Relaxed structures: Pnma PtGe(001) on Fddd TiSi2(111)

2 cells of PtGe(001) on 2 of TiSi2(111), with [100] along [01-1]; the film is strained by +4.0% and +1.2% in the plane and −2.8% along its normal. The learned potential PET-MAD placed the film on the substrate, for up to three pairs of terminations. DFT then relaxed up to 6 Å on each side of the interface, with the rest of the substrate held and the rest of the film rigid, and the same atoms of each slab alone.

The interface (16 Ge, 16 Pt, 32 Si and 16 Ti atoms), relaxed in r2SCAN+rVV10:
80
Lattice="-3.557 4.729 0 -5.956 -4.729 0 0 0 40.32" pbc="T T F"
Si -7.118 -0.76 7.436
Si -2.362 -0.76 7.436
Si -5.821 -2.696 8.014
Si -4.622 2.034 8.014
Ti -4.694 -0.42 8.359
Ti -3.495 4.309 8.359
Ti -7.077 1.538 9.159
Ti -2.32 1.538 9.159
Si -7.031 -0.974 9.77
Si -2.275 -0.974 9.77
Si -5.867 -3.79 10.501
Si -4.668 0.939 10.501
Si -4.738 -1.561 10.773
Si -3.538 3.168 10.773
Si -7.139 0.414 11.747
Si -2.383 0.414 11.747
Ti -7.081 -2.147 12.057
Ti -5.882 2.582 12.057
Ti -4.715 -0.218 12.963
Ti -3.515 4.511 12.963
Si -4.694 -2.74 13.287
Si -3.495 1.989 13.287
Si -7.072 -0.826 14.216
Si -2.316 -0.826 14.216
Si -5.935 1.402 14.497
Si -1.179 1.402 14.497
Si -4.756 -1.414 15.426
Si -3.557 3.315 15.426
Ti -8.293 0.793 15.75
Ti -3.536 0.793 15.75
Ti -7.12 -2.013 16.684
Ti -5.914 2.707 16.693
Si -5.898 0.191 16.996
Si -1.141 0.188 16.981
Si -4.706 -2.608 17.931
Si -3.509 2.133 17.924
Si -8.352 -0.357 18.178
Si -3.571 -0.376 18.193
Si -5.919 1.508 19.131
Si -1.135 1.473 19.089
Ti -5.94 -1.011 19.497
Ti -4.752 3.746 19.483
Ti -4.816 -3.822 20.421
Si -8.275 -1.622 20.383
Ti -3.582 0.902 20.39
Si -3.531 -1.633 20.565
Si -5.822 0.502 21.577
Si -1.256 0.556 21.578
Ge -6.011 -2.122 22.067
Pt -3.672 3.396 22.247
Ge -3.534 -0.282 22.731
Pt -3.666 -2.831 22.903
Pt -2.186 1.57 23.555
Pt -5.675 -0.444 23.899
Ge -8.206 -0.271 24.064
Ge -5.004 2.23 24.13
Ge -4.384 -2.085 25.289
Ge -1.365 0.321 25.391
Pt -7.051 -1.742 25.917
Pt -4.053 0.679 25.909
Pt -2.227 -1.69 26.543
Pt -5.19 -4.099 26.563
Ge -6.181 0.299 27.164
Ge -3.194 2.653 27.187
Ge -6.308 -2.624 28.251
Ge -3.33 -0.26 28.251
Pt -7.248 1.788 28.858
Pt -4.27 4.153 28.858
Pt -5.478 -0.599 29.518
Pt -2.5 1.766 29.518
Ge -8.05 -0.293 30.082
Ge -5.072 2.072 30.082
Ge -4.402 -2.005 31.304
Ge -1.425 0.359 31.304
Pt -6.97 -1.769 31.797
Pt -3.992 0.596 31.797
Pt -8.677 0.557 32.331
Pt -5.699 2.921 32.331
Ge -6.196 0.38 32.963
Ge -3.218 2.744 32.963

The strained slab of Pnma PtGe(001) alone (16 Ge and 16 Pt atoms), relaxed in r2SCAN+rVV10:
32
Lattice="-3.557 4.729 0 -5.956 -4.729 0 0 0 24" pbc="T T F"
Ge -6.289 -2.526 6.599
Ge -3.311 -0.161 6.599
Pt -3.841 -2.858 7.49
Pt -0.863 -0.494 7.49
Pt -5.439 -0.504 7.842
Pt -2.461 1.86 7.842
Ge -8.071 -0.302 8.364
Ge -5.093 2.063 8.364
Ge -4.444 -1.898 9.668
Ge -1.466 0.466 9.668
Pt -6.984 -1.647 10.175
Pt -4.006 0.718 10.175
Pt -5.226 -4.012 10.865
Pt -2.248 -1.648 10.865
Ge -6.18 0.404 11.437
Ge -3.202 2.769 11.437
Ge -6.324 -2.556 12.545
Ge -3.346 -0.192 12.545
Pt -3.706 -2.873 13.152
Pt -0.728 -0.508 13.152
Pt -5.493 -0.531 13.812
Pt -2.515 1.834 13.812
Ge -8.065 -0.224 14.376
Ge -5.087 2.14 14.376
Ge -4.418 -1.937 15.598
Ge -1.44 0.428 15.598
Pt -6.985 -1.701 16.09
Pt -4.007 0.664 16.09
Pt -8.693 0.625 16.625
Pt -5.715 2.989 16.625
Ge -6.211 0.448 17.257
Ge -3.233 2.812 17.257
